Relaxed structures from a DFT study of interstitial H near the interface of SiO2 on the polar faces of GaN

They can include metastable forms and reference structures, such as a clean host or a free molecule. Learned potentials proposed many of the starting structures, and made any amorphous part.

A periodic cell (Ga79H7N75O73Si33, charge -1), relaxed in r2SCAN:
267
Lattice="11.4786 0 0 -0.4415 11.4701 0 0.483 -0.349 25.1699" pbc="T T T"
N 2.305 8.843 0.444
N 8.46 7.19 0.499
N 4.591 11.108 0.611
N 9.378 4.176 0.712
N 3.219 5.729 0.727
N 0.116 6.476 0.719
N 5.409 8.002 0.695
N 6.244 4.875 0.756
N 10.706 9.554 0.83
N 7.718 10.342 0.845
N 1.881 0.453 0.857
N 10.309 1.179 0.909
N 7.192 1.919 0.907
N 1.005 3.462 0.856
N 4.104 2.719 0.979
Ga 4.071 9.342 1.225
Ga 8.011 5.428 1.27
Ga 1.877 7.06 1.271
Ga 10.247 7.726 1.254
Ga 7.2 8.534 1.321
Ga 1.026 10.079 1.321
Ga 6.756 0.103 1.388
Ga 3.713 0.877 1.354
Ga 8.973 2.423 1.441
Ga 2.757 3.992 1.446
Ga 11.119 4.736 1.366
Ga 4.994 6.197 1.382
Ga 0.557 1.696 1.504
Ga 5.876 3.18 1.535
Ga 9.449 10.88 1.496
N 10.241 7.767 3.247
N 4.084 9.31 3.227
N 3.67 0.884 3.338
N 11.138 4.717 3.325
N 8.05 5.489 3.262
N 4.977 6.249 3.323
N 1.89 7.04 3.256
N 7.182 8.527 3.28
N 1.013 10.062 3.286
N 6.745 0.112 3.35
N 0.574 1.671 3.426
N 8.943 2.43 3.395
N 5.86 3.184 3.448
N 2.757 3.972 3.378
N 9.409 10.837 3.422
Ga 0.111 6.517 3.912
Ga 8.497 7.253 3.945
Ga 5.406 8.043 3.932
Ga 2.341 8.809 3.939
Ga 1.904 0.369 3.972
Ga 10.279 1.162 4.032
Ga 7.182 1.892 4.018
Ga 4.074 2.672 4.012
Ga 0.99 3.468 4.005
Ga 9.366 4.234 3.969
Ga 6.307 4.991 3.992
Ga 3.207 5.765 3.96
Ga 10.734 9.531 3.953
Ga 7.626 10.305 3.977
Ga 4.535 11.072 3.967
N 1.885 0.371 5.925
N 0.986 3.454 5.934
N 9.358 4.237 5.919
N 6.293 4.994 5.939
N 3.219 5.755 5.906
N 0.116 6.513 5.884
N 8.492 7.266 5.908
N 5.414 8.04 5.905
N 2.341 8.819 5.901
N 10.738 9.546 5.906
N 7.623 10.311 5.933
N 4.535 11.079 5.931
N 10.274 1.153 5.977
N 7.161 1.905 5.954
N 4.066 2.685 5.962
Ga 8.927 2.444 6.547
Ga 11.135 4.721 6.541
Ga 1.896 7.03 6.518
Ga 10.257 7.78 6.549
Ga 6.744 0.118 6.581
Ga 3.642 0.883 6.568
Ga 0.585 1.663 6.574
Ga 5.847 3.209 6.572
Ga 2.738 3.986 6.571
Ga 8.041 5.499 6.607
Ga 4.973 6.263 6.591
Ga 7.175 8.535 6.586
Ga 4.102 9.301 6.587
Ga 1.005 10.071 6.586
Ga 9.403 10.806 6.555
N 1.917 7.036 8.444
N 6.751 0.125 8.535
N 3.634 0.891 8.517
N 0.596 1.658 8.525
N 8.906 2.445 8.47
N 5.832 3.221 8.517
N 2.704 4.001 8.51
N 11.125 4.701 8.48
N 10.244 7.783 8.499
N 9.422 10.794 8.501
N 8.017 5.496 8.569
N 4.976 6.26 8.556
N 7.181 8.54 8.55
N 4.114 9.304 8.56
N 1.004 10.081 8.56
Ga 10.256 1.162 9.015
Ga 0.144 6.507 9.011
Ga 7.15 1.937 9.148
Ga 4.037 2.719 9.083
Ga 9.358 4.209 9.149
Ga 4.533 11.12 9.149
Ga 1.897 0.388 9.242
Ga 0.96 3.449 9.203
Ga 3.199 5.762 9.201
Ga 8.495 7.267 9.225
Ga 5.443 8.016 9.235
Ga 2.322 8.786 9.164
Ga 10.736 9.525 9.222
Ga 7.66 10.326 9.18
Ga 6.253 4.975 9.273
N 10.216 1.174 10.884
N 0.207 6.509 10.868
N 3.975 2.758 10.963
N 7.11 1.949 11.089
N 9.34 4.197 11.083
N 3.204 5.759 11.124
N 2.356 8.796 11.111
N 7.724 10.351 11.122
N 4.523 11.145 11.13
N 0.879 3.42 11.219
N 8.483 7.251 11.199
N 1.92 0.406 11.28
N 6.204 4.954 11.288
N 5.461 8.042 11.254
N 10.78 9.467 11.255
Ga 4.109 9.337 11.521
Ga 11.088 4.837 11.632
Ga 6.793 0.155 11.725
Ga 0.414 1.558 11.714
Ga 8.91 2.404 11.674
Ga 10.329 7.574 11.701
Ga 9.523 10.892 11.669
Ga 3.741 1.049 11.766
Ga 5.71 3.116 11.764
Ga 2.697 3.987 11.814
Ga 8.009 5.431 11.831
Ga 1.866 6.994 11.799
Ga 7.252 8.607 11.909
Ga 1.079 10.042 11.936
Ga 4.887 6.258 12.004
O 10.57 6.079 13.034
O 10.972 0.29 13.141
O 4.896 2.053 13.213
H 2.697 3.918 13.337
H 1.611 6.955 13.302
O 8.922 1.927 13.416
O 6.21 11.271 13.455
O 8.208 5.192 13.617
O 7.392 8.909 13.701
O 1.506 9.902 13.681
O 4.735 6.352 13.825
Si 9.847 0.889 14.229
Si 9.642 5.512 14.284
Si 7.092 10.336 14.428
O 6.083 3.748 14.748
O 8.537 11.076 14.722
Si 5.019 2.51 14.811
O 10.42 4.199 14.771
O 3.12 8.118 14.816
Si 2.417 9.567 14.958
O 3.602 10.684 15.008
Si 3.838 6.7 15.138
O 3.565 2.98 15.329
O 2.72 5.508 15.327
O 9.622 6.771 15.287
O 10.667 1.627 15.381
O 5.494 1.27 15.72
O 6.143 10.283 15.749
O 1.038 3.392 15.82
O 7.1 6.325 15.816
Si 10.916 3.147 15.921
Si 6.817 4.674 15.913
Si 2.506 4.026 15.969
Si 4.799 11.159 16.01
O 1.593 9.609 16.332
O 8.222 4.117 16.369
Si 8.446 7.091 16.354
O 4.585 6.887 16.595
O 8.301 8.702 16.555
O 10.579 10.009 16.884
O 5.668 4.601 17.091
H 7.601 2.168 17.21
O 10.235 3.209 17.373
O 2.724 4.127 17.543
Si 0.546 9.645 17.538
Si 9.082 9.782 17.489
O 4.316 10.912 17.53
Si 8.594 3.101 17.831
Si 5.25 5.998 17.815
O 8.986 6.554 17.779
O 8.19 11.101 17.75
O 0.547 8.197 18.295
O 0.997 10.804 18.592
O 6.554 6.516 18.657
O 8.162 4.324 18.915
Si 2.79 4.877 18.948
O 4.126 5.786 18.962
Si 8.069 5.924 18.954
O 9.422 9.225 18.983
Si 4.977 -0.114 19.075
Si 8.126 0.458 19.099
O 8.78 1.914 19.101
O 6.507 0.354 19.227
O 1.511 5.838 19.198
O 4.035 1.188 19.353
Si 1.012 7.327 19.586
O 2.895 3.676 20.007
O 4.097 10.072 20.019
Si 1.236 -0.132 20.114
O 2.272 8.104 20.247
O 1.651 1.421 20.323
Si 3.131 2.118 20.329
O 8.625 6.518 20.37
Si 9.454 10.075 20.369
O 8.193 11.062 20.404
O 11.247 7.127 20.631
O 10.761 11.017 20.555
Si 2.928 9.413 20.944
O 1.778 10.534 21.115
Si 9.749 7.297 21.226
O 9.441 8.876 21.443
O 3.942 2.216 21.728
O 5.351 0.038 22.342
O 3.279 8.931 22.476
Si 4.831 1.472 22.826
O 9.638 6.704 22.773
O 5.748 8.947 23.423
O 4.925 4.46 23.518
O 1.145 7.628 23.504
O 6.047 2.222 23.609
O 9.774 2.212 23.636
O 11.069 4.572 23.558
O 2.33 5.02 23.573
O 1.123 1.173 23.74
O 8.367 4.405 23.653
O 6.971 6.544 23.655
O 7.793 -0.263 23.814
O 4.275 6.899 23.809
O 8.339 8.611 23.831
Si 2.308 8.688 23.769
O 9.918 10.63 23.828
Ga 5.605 10.689 23.777
Ga 0.767 5.886 23.922
Si 8.536 7.021 23.911
O 1.641 10.177 23.887
O 3.707 1.006 23.976
Ga 6.608 3.991 23.972
Ga 10.855 0.873 24.096
Si 9.794 3.752 24.055
Si 3.778 5.369 24.098
Si 5.739 7.542 24.092
Si 8.45 10.146 24.238
Si 2.312 0.258 24.264
H 1.499 3.061 25.002
H 11.135 9.328 24.983
H 7.643 1.54 25.05
H 4.674 2.397 25.135

A periodic cell (Ga79H7N75O73Si33, charge -1), relaxed in r2SCAN:
267
Lattice="11.4786 0 0 -0.4415 11.4701 0 0.483 -0.349 25.1699" pbc="T T T"
N 2.294 8.845 0.42
N 8.449 7.203 0.499
N 4.579 11.12 0.595
N 9.37 4.183 0.697
N 6.24 4.883 0.738
N 3.214 5.736 0.731
N 0.103 6.483 0.712
N 5.403 8.011 0.685
N 1.888 0.467 0.818
N 1.002 3.471 0.842
N 10.703 9.569 0.813
N 7.709 10.357 0.836
N 10.303 1.188 0.896
N 7.186 1.927 0.887
N 4.101 2.723 0.956
Ga 10.244 7.739 1.242
Ga 4.061 9.349 1.202
Ga 3.709 0.886 1.345
Ga 8.004 5.435 1.258
Ga 1.867 7.064 1.254
Ga 7.189 8.548 1.313
Ga 1.027 10.094 1.294
Ga 6.745 0.115 1.373
Ga 8.968 2.432 1.427
Ga 2.754 3.998 1.433
Ga 11.113 4.743 1.352
Ga 4.99 6.203 1.368
Ga 0.558 1.702 1.477
Ga 5.87 3.19 1.514
Ga 9.444 10.89 1.481
N 1.889 7.05 3.244
N 10.242 7.78 3.236
N 4.084 9.32 3.211
N 6.743 0.123 3.337
N 3.67 0.893 3.325
N 11.139 4.725 3.313
N 8.051 5.498 3.251
N 4.98 6.258 3.312
N 7.182 8.539 3.271
N 1.015 10.075 3.263
N 0.577 1.678 3.404
N 8.943 2.439 3.381
N 5.86 3.193 3.43
N 2.759 3.978 3.367
N 9.41 10.847 3.407
Ga 3.208 5.774 3.942
Ga 0.112 6.526 3.895
Ga 8.499 7.264 3.929
Ga 5.406 8.052 3.916
Ga 2.34 8.82 3.92
Ga 10.737 9.543 3.935
Ga 1.904 0.379 3.956
Ga 10.283 1.172 4.013
Ga 7.183 1.902 4.003
Ga 4.077 2.681 3.999
Ga 0.992 3.474 3.989
Ga 9.367 4.242 3.956
Ga 6.308 4.999 3.976
Ga 7.628 10.318 3.963
Ga 4.536 11.081 3.952
N 1.892 0.381 5.912
N 7.17 1.916 5.94
N 4.074 2.693 5.949
N 0.995 3.461 5.921
N 9.367 4.245 5.908
N 6.3 5.003 5.924
N 3.225 5.762 5.89
N 0.123 6.523 5.87
N 8.501 7.277 5.894
N 5.421 8.05 5.891
N 2.346 8.83 5.885
N 10.746 9.558 5.89
N 7.631 10.325 5.921
N 4.542 11.091 5.918
N 10.283 1.164 5.96
Ga 8.936 2.452 6.533
Ga 11.146 4.732 6.524
Ga 1.904 7.039 6.499
Ga 10.267 7.792 6.532
Ga 9.413 10.819 6.538
Ga 6.751 0.13 6.568
Ga 3.648 0.893 6.555
Ga 0.592 1.672 6.563
Ga 5.855 3.217 6.557
Ga 2.748 3.994 6.556
Ga 8.05 5.51 6.59
Ga 4.98 6.272 6.572
Ga 7.185 8.546 6.566
Ga 4.109 9.313 6.568
Ga 1.012 10.082 6.572
N 1.932 7.044 8.427
N 6.763 0.14 8.526
N 3.645 0.9 8.506
N 0.608 1.665 8.517
N 8.921 2.451 8.46
N 5.846 3.228 8.502
N 2.721 4.006 8.497
N 11.144 4.713 8.465
N 4.99 6.27 8.537
N 10.262 7.797 8.486
N 7.2 8.554 8.53
N 4.129 9.317 8.54
N 1.017 10.091 8.55
N 9.437 10.809 8.486
N 8.032 5.508 8.553
Ga 10.269 1.171 9.016
Ga 0.161 6.52 8.995
Ga 7.165 1.952 9.14
Ga 4.054 2.725 9.075
Ga 9.376 4.22 9.124
Ga 2.338 8.794 9.141
Ga 4.544 11.132 9.136
Ga 1.911 0.398 9.235
Ga 0.976 3.456 9.188
Ga 3.214 5.768 9.184
Ga 8.514 7.28 9.204
Ga 5.462 8.029 9.206
Ga 10.748 9.541 9.21
Ga 7.677 10.341 9.161
Ga 6.266 4.981 9.251
N 10.233 1.183 10.89
N 0.229 6.523 10.857
N 3.999 2.757 10.955
N 7.13 1.967 11.09
N 9.365 4.209 11.054
N 3.227 5.761 11.108
N 2.379 8.801 11.085
N 7.748 10.371 11.102
N 4.538 11.154 11.121
N 0.902 3.427 11.203
N 8.514 7.266 11.183
N 5.493 8.059 11.217
N 1.937 0.411 11.281
N 6.224 4.954 11.263
N 10.793 9.487 11.25
Ga 4.132 9.341 11.493
Ga 11.113 4.843 11.601
Ga 6.81 0.163 11.69
Ga 0.435 1.571 11.718
Ga 8.932 2.425 11.672
Ga 10.358 7.588 11.683
Ga 9.544 10.912 11.685
Ga 3.754 1.056 11.778
Ga 5.718 3.119 11.765
Ga 2.72 3.99 11.81
Ga 8.029 5.441 11.786
Ga 1.896 7.002 11.788
Ga 7.28 8.625 11.883
Ga 1.102 10.039 11.916
Ga 4.92 6.273 11.961
O 10.65 6.04 13.049
O 11.003 0.359 13.176
O 4.843 2.055 13.245
H 2.72 3.876 13.328
H 1.662 6.971 13.291
O 6.707 -0.093 13.44
O 9.012 2.05 13.44
O 8.244 5.227 13.561
O 7.46 8.995 13.659
O 1.478 9.799 13.656
O 4.846 6.453 13.765
Si 9.888 0.98 14.266
Si 9.649 5.563 14.262
Si 7.126 10.409 14.392
O 8.552 11.171 14.741
Si 4.928 2.449 14.867
O 6.05 3.646 14.871
O 3.157 8.092 14.889
Si 2.397 9.513 14.94
O 3.578 10.645 14.93
O 10.25 4.28 15.01
O 2.811 5.482 15.132
Si 3.924 6.673 15.091
O 9.632 6.849 15.243
O 3.516 2.966 15.433
O 10.677 1.718 15.462
O 6.146 10.267 15.682
O 5.416 1.198 15.768
O 1.053 3.542 15.919
Si 10.965 3.23 16.018
O 7.399 5.847 15.976
Si 4.76 11.067 15.969
Si 2.56 4.154 16.063
Si 6.782 4.334 16.157
O 1.535 9.617 16.289
Si 8.532 6.948 16.42
O 4.764 6.751 16.503
O 8.205 8.531 16.627
O 7.921 3.3 16.655
O 10.488 9.935 16.823
O 5.674 4.456 17.323
O 10.327 3.31 17.518
O 2.873 4.592 17.52
Si 0.477 9.646 17.488
Si 9.023 9.663 17.466
O 4.276 10.68 17.459
O 8.109 10.984 17.662
O 9.147 6.463 17.836
Si 5.234 5.94 17.867
Si 8.78 3.197 18.035
O 0.447 8.244 18.287
O 0.89 10.847 18.51
O 6.64 6.493 18.577
O 8.473 1.824 18.817
O 1.311 5.819 18.921
Si 7.996 0.295 18.985
Si 8.122 5.982 19.011
O 9.36 9.195 18.986
Si 4.456 11.091 19.02
O 8.316 4.369 19.059
O 4.18 5.933 19.053
O 6.417 0.144 19.162
Si 2.781 4.991 19.219
O 3.94 0.865 19.333
O 2.947 3.346 19.485
Si 0.916 7.248 19.489
O 4.097 9.81 19.972
Si 1.223 -0.2 20.079
Si 3.141 1.979 20.206
O 2.208 7.939 20.186
O 8.19 11.102 20.329
O 1.65 1.317 20.405
O 8.56 6.6 20.433
Si 9.433 10.077 20.35
O 10.734 11.006 20.531
O 11.183 7.127 20.605
H 2.699 5.265 20.7
Si 2.877 9.218 20.879
O 1.742 10.36 20.997
Si 9.735 7.34 21.26
O 9.407 8.919 21.463
O 4.012 2.219 21.57
O 5.302 0.019 22.318
O 3.233 8.807 22.425
Si 4.825 1.493 22.74
O 9.64 6.736 22.799
O 5.699 8.954 23.422
O 6.068 2.216 23.518
O 4.888 4.414 23.542
O 11.048 4.581 23.539
O 1.072 7.662 23.531
O 9.759 2.216 23.62
O 8.353 4.408 23.633
O 2.299 5.02 23.616
O 6.96 6.548 23.646
O 1.101 1.173 23.723
Si 2.284 8.682 23.741
O 7.771 -0.26 23.791
O 4.278 6.875 23.806
O 8.297 8.62 23.832
O 1.706 10.208 23.827
O 9.898 10.636 23.818
Ga 5.578 10.703 23.757
O 3.677 1.1 23.901
Ga 6.593 3.979 23.944
Ga 0.74 5.901 23.904
Si 8.518 7.034 23.92
Si 9.78 3.758 24.04
Ga 10.841 0.878 24.085
Si 3.76 5.359 24.098
Si 5.725 7.545 24.081
Si 2.324 0.29 24.22
Si 8.429 10.156 24.23
H 7.64 1.547 25.03
H 1.501 3.084 24.987
H 11.126 9.331 24.965
H 4.645 2.394 25.109

A periodic cell (Ga79H7N75O73Si33, charge -1), relaxed in r2SCAN:
267
Lattice="11.4786 0 0 -0.4415 11.4701 0 0.483 -0.349 25.1699" pbc="T T T"
N 2.311 8.862 0.422
N 8.461 7.204 0.51
N 4.593 11.125 0.592
N 9.383 4.192 0.7
N 6.251 4.892 0.746
N 3.228 5.749 0.706
N 0.122 6.495 0.701
N 5.414 8.021 0.68
N 1.011 3.479 0.842
N 10.706 9.567 0.819
N 7.719 10.365 0.843
N 1.88 0.465 0.85
N 10.312 1.197 0.898
N 7.196 1.937 0.894
N 4.109 2.737 0.966
Ga 1.885 7.084 1.244
Ga 10.253 7.741 1.244
Ga 4.071 9.36 1.201
Ga 3.714 0.891 1.328
Ga 11.126 4.754 1.347
Ga 8.015 5.44 1.264
Ga 7.2 8.556 1.313
Ga 1.032 10.089 1.296
Ga 6.752 0.121 1.369
Ga 8.977 2.438 1.427
Ga 2.763 4.012 1.425
Ga 5 6.216 1.363
Ga 0.561 1.712 1.489
Ga 5.879 3.196 1.521
Ga 9.455 10.897 1.482
N 1.897 7.054 3.237
N 10.25 7.78 3.238
N 4.091 9.324 3.212
N 6.75 0.127 3.336
N 3.676 0.898 3.321
N 11.146 4.731 3.31
N 8.058 5.501 3.255
N 4.985 6.263 3.307
N 7.189 8.541 3.272
N 1.02 10.073 3.269
N 0.581 1.685 3.413
N 8.95 2.443 3.383
N 5.867 3.198 3.436
N 2.764 3.987 3.361
N 9.418 10.85 3.41
Ga 3.213 5.78 3.938
Ga 0.121 6.529 3.894
Ga 8.506 7.267 3.929
Ga 5.412 8.057 3.913
Ga 2.347 8.822 3.919
Ga 10.743 9.545 3.936
Ga 4.541 11.086 3.947
Ga 1.91 0.38 3.95
Ga 10.287 1.175 4.015
Ga 7.189 1.905 4.001
Ga 4.08 2.684 3.991
Ga 0.998 3.481 3.987
Ga 9.375 4.246 3.955
Ga 6.313 5.004 3.974
Ga 7.634 10.321 3.959
N 1.893 0.38 5.909
N 7.173 1.916 5.939
N 4.075 2.695 5.945
N 0.995 3.463 5.921
N 9.371 4.246 5.908
N 6.302 5.004 5.923
N 3.227 5.766 5.888
N 0.127 6.522 5.871
N 8.505 7.276 5.895
N 5.424 8.051 5.888
N 2.349 8.829 5.885
N 10.748 9.556 5.892
N 7.634 10.322 5.918
N 4.544 11.09 5.915
N 10.286 1.163 5.963
Ga 3.649 0.892 6.546
Ga 8.939 2.452 6.53
Ga 5.856 3.217 6.548
Ga 2.748 3.997 6.548
Ga 11.148 4.732 6.526
Ga 1.906 7.04 6.502
Ga 10.271 7.79 6.531
Ga 9.415 10.818 6.535
Ga 6.753 0.128 6.559
Ga 0.595 1.671 6.559
Ga 8.052 5.508 6.587
Ga 4.982 6.273 6.568
Ga 7.186 8.545 6.563
Ga 4.111 9.311 6.565
Ga 1.016 10.08 6.57
N 1.929 7.043 8.431
N 6.764 0.133 8.516
N 3.641 0.895 8.497
N 0.608 1.662 8.518
N 8.921 2.447 8.458
N 5.844 3.226 8.496
N 2.715 4.008 8.489
N 11.141 4.71 8.47
N 4.988 6.269 8.533
N 10.263 7.791 8.485
N 7.197 8.547 8.529
N 4.127 9.309 8.539
N 9.438 10.804 8.484
N 8.03 5.501 8.552
N 1.017 10.085 8.55
Ga 10.269 1.166 9.01
Ga 0.159 6.516 9.002
Ga 7.163 1.944 9.125
Ga 4.047 2.723 9.053
Ga 9.372 4.213 9.126
Ga 2.338 8.791 9.149
Ga 4.543 11.126 9.12
Ga 1.909 0.39 9.231
Ga 0.976 3.453 9.185
Ga 6.261 4.981 9.243
Ga 3.214 5.768 9.178
Ga 8.513 7.274 9.196
Ga 5.458 8.024 9.208
Ga 10.748 9.536 9.206
Ga 7.677 10.333 9.154
N 10.232 1.175 10.885
N 3.981 2.756 10.93
N 0.223 6.515 10.867
N 7.123 1.953 11.072
N 9.355 4.197 11.061
N 3.225 5.759 11.1
N 2.378 8.794 11.099
N 7.746 10.356 11.094
N 4.533 11.15 11.096
N 0.898 3.421 11.208
N 8.511 7.253 11.171
N 5.484 8.049 11.228
N 10.79 9.477 11.243
N 1.93 0.397 11.29
N 6.209 4.956 11.261
Ga 4.132 9.345 11.501
Ga 11.104 4.834 11.607
Ga 6.804 0.15 11.681
Ga 3.752 1.049 11.744
Ga 0.43 1.561 11.711
Ga 8.921 2.408 11.663
Ga 5.712 3.115 11.723
Ga 10.348 7.585 11.678
Ga 9.537 10.898 11.674
Ga 2.718 3.99 11.793
Ga 8.018 5.436 11.776
Ga 1.894 6.992 11.792
Ga 7.277 8.61 11.875
Ga 1.092 10.023 11.935
Ga 4.902 6.271 11.978
O 10.627 6.02 13.059
O 10.969 0.328 13.174
O 4.864 2.05 13.179
H 2.739 3.923 13.317
H 1.68 6.905 13.297
O 8.942 1.981 13.423
O 6.22 11.246 13.403
O 8.193 5.253 13.561
O 7.466 8.906 13.66
O 1.41 9.707 13.678
O 4.743 6.437 13.796
Si 9.825 0.916 14.25
Si 9.608 5.547 14.257
Si 7.092 10.318 14.386
O 8.508 11.102 14.724
Si 4.948 2.381 14.804
O 6.023 3.62 14.873
O 3.582 10.534 14.852
O 10.165 4.23 14.985
O 3.012 8.002 15.016
Si 2.344 9.476 14.967
Si 3.881 6.649 15.158
O 2.829 5.404 15.328
O 9.616 6.805 15.273
O 3.497 2.839 15.357
O 10.582 1.656 15.464
O 5.451 1.097 15.597
O 6.116 10.169 15.671
O 0.979 3.455 15.758
Si 4.731 10.996 15.936
Si 10.883 3.17 15.974
Si 2.502 3.96 15.983
O 7.361 5.829 16.019
Si 6.755 4.301 16.161
O 1.512 9.712 16.317
Si 8.518 6.924 16.446
O 4.758 6.764 16.555
O 7.888 3.28 16.678
O 8.215 8.503 16.677
O 10.492 9.913 16.894
O 5.612 4.437 17.301
O 4.19 10.693 17.409
O 10.303 3.281 17.497
Si 9.023 9.641 17.532
O 2.654 4.085 17.563
Si 0.498 9.694 17.553
O 8.096 10.944 17.729
Si 5.262 5.922 17.874
O 9.12 6.422 17.862
H 5.351 1.332 18.038
Si 8.755 3.144 18.053
O 0.555 8.253 18.32
O 0.868 10.902 18.58
O 6.608 6.418 18.682
Si 4.922 0.094 18.828
O 8.448 1.782 18.832
Si 2.735 4.873 18.959
O 4.081 5.789 18.96
O 9.389 9.17 19.047
Si 7.975 0.244 19.073
O 8.318 4.325 19.086
Si 8.133 5.935 19.059
O 1.475 5.869 19.161
O 6.467 -0.063 19.41
O 3.718 1.048 19.505
Si 1.019 7.364 19.601
O 3.98 10.127 19.855
O 2.8 3.699 20.044
Si 1.213 -0.081 20.14
O 2.261 8.101 20.297
Si 2.987 2.131 20.412
Si 9.472 10.076 20.403
O 8.268 11.124 20.402
O 1.467 1.496 20.459
O 8.615 6.567 20.458
O 11.238 7.138 20.635
O 10.757 11.007 20.601
Si 2.943 9.485 20.864
O 1.733 10.547 21.112
Si 9.778 7.335 21.287
O 9.447 8.902 21.505
O 3.872 2.281 21.776
O 5.346 0.084 22.314
O 3.291 9.009 22.439
Si 4.804 1.501 22.813
O 9.677 6.727 22.823
O 5.77 8.97 23.406
O 4.948 4.513 23.488
O 11.083 4.578 23.547
O 1.165 7.641 23.469
O 9.775 2.228 23.62
O 6.024 2.252 23.603
O 8.374 4.419 23.636
O 2.34 5.036 23.558
O 6.982 6.564 23.648
O 1.127 1.199 23.743
Si 2.318 8.72 23.707
Ga 5.596 10.714 23.733
O 7.789 -0.243 23.807
O 4.276 6.934 23.791
O 8.341 8.627 23.848
O 9.914 10.649 23.826
Ga 0.776 5.906 23.9
Si 8.541 7.04 23.932
O 1.612 10.188 23.886
O 3.711 0.999 23.984
Si 9.801 3.768 24.043
Ga 6.612 4.01 23.961
Ga 10.859 0.89 24.081
Si 3.788 5.399 24.074
Si 5.745 7.567 24.074
Si 8.445 10.168 24.236
Si 2.307 0.266 24.254
H 7.646 1.557 25.037
H 1.504 3.073 24.988
H 11.138 9.339 24.971
H 4.689 2.413 25.121
